Relaxed structures: P3221 SiO2(01-11) on Fm-3m NaBr(110)

3 cells of SiO2(01-11) on 4 of NaBr(110), with [11-2-3] along [1-1-2]; the film is strained by −0.6% and −1.3% in the plane and +0.4% along its normal. The learned potential PET-MAD placed the film on the substrate, for up to three pairs of terminations. DFT then relaxed up to 6 Å on each side of the interface, with the rest of the substrate held and the rest of the film rigid, and the same atoms of each slab alone.

The interface (36 Br, 36 Na, 108 O and 54 Si atoms), relaxed in r2SCAN+rVV10:
234
Lattice="4.165 5.8901 0 -12.4949 5.8901 0 0 0 51.2" pbc="T T F"
Br -4.158 2.943 6.698
Br 0.007 2.943 6.698
Br -8.323 8.834 6.698
Br -4.158 8.834 6.698
Na -8.334 5.89 6.927
Na -4.169 5.89 6.927
Na -0.004 5.89 6.927
Na 4.161 5.89 6.927
Na -6.24 2.946 8.73
Na -2.075 2.946 8.73
Na -10.405 8.836 8.73
Na -6.24 8.836 8.73
Br -10.414 5.889 8.858
Br -6.249 5.889 8.858
Br -2.084 5.889 8.858
Br 2.081 5.889 8.858
Br -4.164 2.944 10.891
Br 0.001 2.944 10.891
Na -8.333 5.889 10.942
Na -4.168 5.889 10.942
Na -0.003 5.889 10.942
Na 4.162 5.889 10.942
Br -8.329 8.834 10.891
Br -4.164 8.834 10.891
Na -6.247 2.945 12.994
Na -2.083 2.945 12.994
Na 2.083 2.945 12.994
Br -10.412 5.89 12.994
Br -6.247 5.89 12.994
Br -2.083 5.89 12.994
Br 2.083 5.89 12.994
Na -6.247 8.835 12.994
Na 0 0 15.077
Br -4.165 2.945 15.077
Br 0 2.945 15.077
Na -8.33 5.89 15.077
Na -4.165 5.89 15.077
Na 0 5.89 15.077
Br -8.33 8.835 15.077
Br -4.165 8.835 15.077
Na -6.247 2.945 17.159
Na -2.083 2.945 17.159
Na 2.083 2.945 17.159
Br -10.412 5.89 17.159
Br -6.247 5.89 17.159
Br -2.083 5.89 17.159
Br 2.083 5.89 17.159
Na -6.247 8.835 17.159
Br -0.007 2.963 19.086
Br -4.155 8.84 19.241
Na -8.301 11.765 19.183
Na -0.09 5.918 19.26
Br -8.253 8.782 19.318
Br -4.229 2.976 19.372
Na -8.273 5.869 19.384
Na -4.212 5.905 19.355
Na -1.956 2.949 21.149
Na 2.031 2.946 21.093
Br 2.074 5.865 21.054
Br -10.507 5.85 21.366
Na -6.091 8.795 21.404
Br -6.165 5.914 21.55
Br -2.165 5.958 21.543
Na -2.3 8.936 21.455
Br 0.128 2.964 23.03
Na -0.555 0.295 23.328
Br -4.25 9.092 23.592
Na -4.053 6.129 23.929
Br -8.569 8.985 24.049
Na -0.967 5.159 24.065
Na -9.944 5.7 24.148
Br 0.913 7.306 24.098
O -12.033 6.265 25.191
O -2.742 4.808 25.38
O -5.462 6.501 25.758
Si 0.998 7.176 26.34
Si -8.83 9.023 26.296
O -0.383 4.151 26.372
O -5.46 3.66 26.49
O -3.129 7.606 26.522
O 2.089 3.219 26.6
Si -2.025 4.136 26.6
O -9.964 5.611 26.553
Si -11.618 5.802 26.612
O -8.24 7.607 26.744
Si -5.843 5.199 26.755
O 1.656 5.775 26.769
O -0.56 7.099 26.757
O -2.376 2.542 26.884
O -7.43 5.154 26.984
Si -4.605 7.224 27.017
O -7.99 10.177 26.985
Si 1.015 4.313 27.138
Si -1.736 8.129 27.151
Si -8.66 6.153 27.295
O 0.519 0.801 27.939
O -4.87 5.854 27.906
O -5.179 8.443 27.92
O -2.283 4.824 28.054
O 0.829 4.183 28.739
O -1.895 8.173 28.761
O -8.888 6.226 28.877
Si 0.3 0.741 29.539
Si -2.435 4.687 29.645
Si -5.326 8.543 29.555
O -6.572 5.349 29.847
O 0.41 7.477 29.761
O -9.365 9.396 29.768
O -1.277 0.782 29.928
O -6.891 8.613 29.936
Si 1.538 3.514 30.035
Si -1.181 7.466 30.047
O -3.984 4.666 30.119
Si -8.162 5.439 30.081
O 1.041 1.994 30.236
O -1.79 3.319 30.217
O -4.683 7.231 30.235
O -4.559 9.821 30.153
O -7.43 11.159 30.174
O -1.671 5.952 30.291
Si -2.352 1.831 30.523
Si -5.148 5.704 30.525
Si -7.966 9.671 30.514
O 1.221 4.361 31.375
O -8.498 6.325 31.375
O -1.556 8.288 31.375
O -2.618 1.643 32.115
O -5.395 5.57 32.115
O -8.172 9.497 32.115
Si 1.009 4.205 32.97
Si -8.709 6.168 32.97
Si -1.768 8.131 32.97
O -0.3 1.008 33.12
O -3.077 4.934 33.12
O -5.853 8.861 33.12
O -0.571 4.215 33.31
O -10.289 6.179 33.31
O -3.347 8.142 33.31
Si -1.887 1.032 33.413
Si -4.663 4.958 33.413
Si -7.44 8.885 33.413
O 1.61 2.814 33.513
O -8.108 4.777 33.513
O -1.167 6.741 33.513
O -5.175 3.455 33.706
O 1.767 5.418 33.706
O -7.951 7.381 33.706
Si -1.68 5.248 33.854
Si -11.398 7.211 33.854
Si -4.456 9.174 33.854
O -2.218 1.93 34.709
O -4.995 5.856 34.709
O -7.771 9.783 34.709
O -1.892 5.102 35.449
O -11.61 7.065 35.449
O -4.669 9.029 35.449
Si -2.43 1.773 36.304
Si -5.206 5.7 36.304
Si -7.983 9.627 36.304
O 0.426 4.466 36.454
O -9.292 6.43 36.454
O -2.35 8.393 36.454
O -6.786 5.711 36.644
O 0.156 7.674 36.644
O -9.562 9.637 36.644
Si -1.161 4.49 36.747
Si -10.879 6.453 36.747
Si -3.937 8.417 36.747
O -4.606 4.309 36.847
O 2.336 6.273 36.847
O -7.382 8.236 36.847
O -1.672 2.987 37.04
O -4.448 6.913 37.04
O -7.225 10.84 37.04
Si -5.118 2.816 37.188
Si 1.823 4.779 37.188
Si -7.895 6.743 37.188
O -1.492 5.388 38.043
O -11.21 7.352 38.043
O -4.268 9.315 38.043
O -5.331 2.67 38.783
O 1.611 4.634 38.783
O -8.107 6.597 38.783
O -3.007 1.917 39.61
Si -1.751 5.214 39.62
O -5.783 5.843 39.61
Si -11.469 7.177 39.62
Si -4.527 9.141 39.62
O -8.56 9.77 39.61
O -0.537 1.367 39.87
O -3.313 5.294 39.87
O -6.09 9.221 39.87
Si 2.404 4.06 40.044
Si -7.314 6.023 40.044
Si -0.373 7.986 40.044
O -1.17 3.832 40.172
O -10.888 5.795 40.172
O -3.947 7.759 40.172
Si -1.689 2.311 40.481
Si -4.465 6.237 40.481
Si -7.242 10.164 40.481
O -7.931 4.484 40.571
O -0.99 6.447 40.571
O -10.708 8.411 40.571
O -4.694 3.122 41.239
O 2.248 5.085 41.239
O -7.47 7.049 41.239
O -2.04 2.114 42.012
O -4.816 6.041 42.012
O -7.593 9.968 42.012
Si -7.958 4.031 42.521
Si -1.016 5.994 42.521
Si -10.735 7.958 42.521
O 0.333 1.441 42.603
O -2.444 5.368 42.603
O -5.22 9.295 42.603
O 0.173 4.98 42.677
O -9.545 6.944 42.677
O -2.604 8.907 42.677
Si -5.151 3.008 42.805
Si 1.791 4.971 42.805
Si -7.928 6.935 42.805
O 2.128 3.444 43.219
O -7.59 5.407 43.219
O -0.648 7.371 43.219
Si -1.151 1.724 43.383
Si -3.928 5.651 43.383
Si -6.704 9.577 43.383
O -4.487 4.122 43.698
O 2.454 6.086 43.698
O -7.264 8.049 43.698
O -1.103 2.771 44.499
O -3.88 6.698 44.499
O -6.656 10.624 44.499

The strained slab of P3221 SiO2(01-11) alone (108 O and 54 Si atoms), relaxed in r2SCAN+rVV10:
162
Lattice="4.165 5.8901 0 -12.4949 5.8901 0 0 0 32" pbc="T T F"
O -2.989 4.369 6.622
O -5.461 6.569 6.651
O -8.267 10.654 6.731
O -5.657 3.666 7.332
O -0.34 4.094 7.423
O -8.308 7.764 7.39
O -10.027 5.718 7.497
O -3.07 7.48 7.484
Si -5.867 5.235 7.553
Si -8.682 9.314 7.642
Si -1.981 4.037 7.717
O 2.212 3.386 7.803
O -7.468 5.301 7.786
Si -4.572 7.146 7.916
O -0.441 7.27 7.92
Si -7.352 11.263 7.977
Si -8.651 6.337 8.088
Si -1.767 8.176 8.079
Si 0.964 4.271 8.311
O -2.153 2.501 8.456
O 1.565 5.79 8.452
Si 0.968 7.243 8.652
O -4.892 5.773 8.78
O -5.132 8.378 8.839
O -7.662 9.873 8.83
O -11.992 6.591 8.961
O -2.107 4.959 9.1
O -8.787 6.425 9.713
O -1.928 8.26 9.724
O 0.649 3.866 9.843
O 0.471 7.484 10.5
Si -5.281 8.562 10.455
Si 0.324 0.689 10.58
Si -2.391 4.761 10.644
O -6.554 5.44 10.786
O -9.378 9.308 10.771
O -1.27 0.813 10.911
Si -8.155 5.555 10.936
O -4.578 9.936 10.919
Si -1.234 7.512 10.963
O -6.811 8.546 10.991
Si 1.541 3.379 11.08
O -3.951 4.728 11.078
O -4.593 7.278 11.182
O -7.44 11.111 11.208
O -1.814 3.378 11.276
O -1.585 5.995 11.326
O 1.098 1.857 11.373
Si -2.3 1.881 11.499
Si -5.131 5.768 11.468
Si -7.942 9.597 11.454
O 1.219 4.362 12.317
O -8.5 6.326 12.317
O -1.558 8.289 12.317
O -2.621 1.644 13.058
O -5.397 5.571 13.058
O -8.174 9.498 13.058
Si 1.007 4.206 13.912
Si -8.711 6.169 13.912
Si -1.77 8.133 13.912
O -0.302 1.009 14.063
O -3.079 4.936 14.063
O -5.855 8.862 14.063
O -0.573 4.216 14.253
O -10.291 6.18 14.253
O -3.349 8.143 14.253
Si -1.889 1.033 14.355
Si -4.666 4.959 14.355
Si -7.442 8.886 14.355
O 1.608 2.815 14.455
O -8.11 4.779 14.455
O -1.169 6.742 14.455
O -5.177 3.456 14.648
O 1.765 5.419 14.648
O -7.953 7.383 14.648
Si -1.682 5.249 14.796
Si -11.4 7.212 14.796
Si -4.458 9.175 14.796
O -2.22 1.931 15.651
O -4.997 5.858 15.651
O -7.773 9.784 15.651
O -1.894 5.103 16.392
O -11.613 7.066 16.392
O -4.671 9.03 16.392
Si -2.432 1.774 17.246
Si -5.209 5.701 17.246
Si -7.985 9.628 17.246
O 0.424 4.467 17.397
O -9.294 6.431 17.397
O -2.353 8.394 17.397
O -6.788 5.712 17.587
O 0.154 7.675 17.587
O -9.565 9.638 17.587
Si -1.163 4.491 17.689
Si -10.881 6.455 17.689
Si -3.939 8.418 17.689
O -4.608 4.311 17.789
O 2.334 6.274 17.789
O -7.384 8.237 17.789
O -1.674 2.988 17.982
O -4.45 6.915 17.982
O -7.227 10.841 17.982
Si -5.12 2.817 18.13
Si 1.821 4.78 18.13
Si -7.897 6.744 18.13
O -1.494 5.389 18.985
O -11.212 7.353 18.985
O -4.271 9.316 18.985
O -5.333 2.672 19.726
O 1.609 4.635 19.726
O -8.11 6.598 19.726
O -3.009 1.918 20.553
Si -1.753 5.215 20.563
O -5.785 5.845 20.553
Si -11.471 7.178 20.563
Si -4.529 9.142 20.563
O -8.562 9.771 20.553
O -0.539 1.369 20.812
O -3.315 5.295 20.812
O -6.092 9.222 20.812
Si 2.402 4.061 20.987
Si -7.316 6.024 20.987
Si -0.375 7.988 20.987
O -1.172 3.833 21.114
O -10.89 5.796 21.114
O -3.949 7.76 21.114
Si -1.691 2.312 21.423
Si -4.468 6.238 21.423
Si -7.244 10.165 21.423
O -7.933 4.485 21.514
O -0.992 6.449 21.514
O -10.71 8.412 21.514
O -4.696 3.123 22.181
O 2.246 5.086 22.181
O -7.472 7.05 22.181
O -2.042 2.115 22.954
O -4.818 6.042 22.954
O -7.595 9.969 22.954
O 0.331 1.442 23.545
Si -7.96 4.032 23.463
O -2.446 5.369 23.545
Si -1.018 5.995 23.463
Si -10.737 7.959 23.463
O -5.222 9.296 23.545
O 0.171 4.981 23.619
O -9.547 6.945 23.619
O -2.606 8.908 23.619
Si -5.153 3.009 23.747
Si 1.789 4.972 23.747
Si -7.93 6.936 23.747
O 2.126 3.445 24.161
O -7.592 5.409 24.161
O -0.65 7.372 24.161
Si -1.153 1.725 24.325
Si -3.93 5.652 24.325
Si -6.706 9.579 24.325
O -4.489 4.124 24.64
O 2.452 6.087 24.64
O -7.266 8.05 24.64
O -1.105 2.772 25.442
O -3.882 6.699 25.442
O -6.658 10.626 25.442
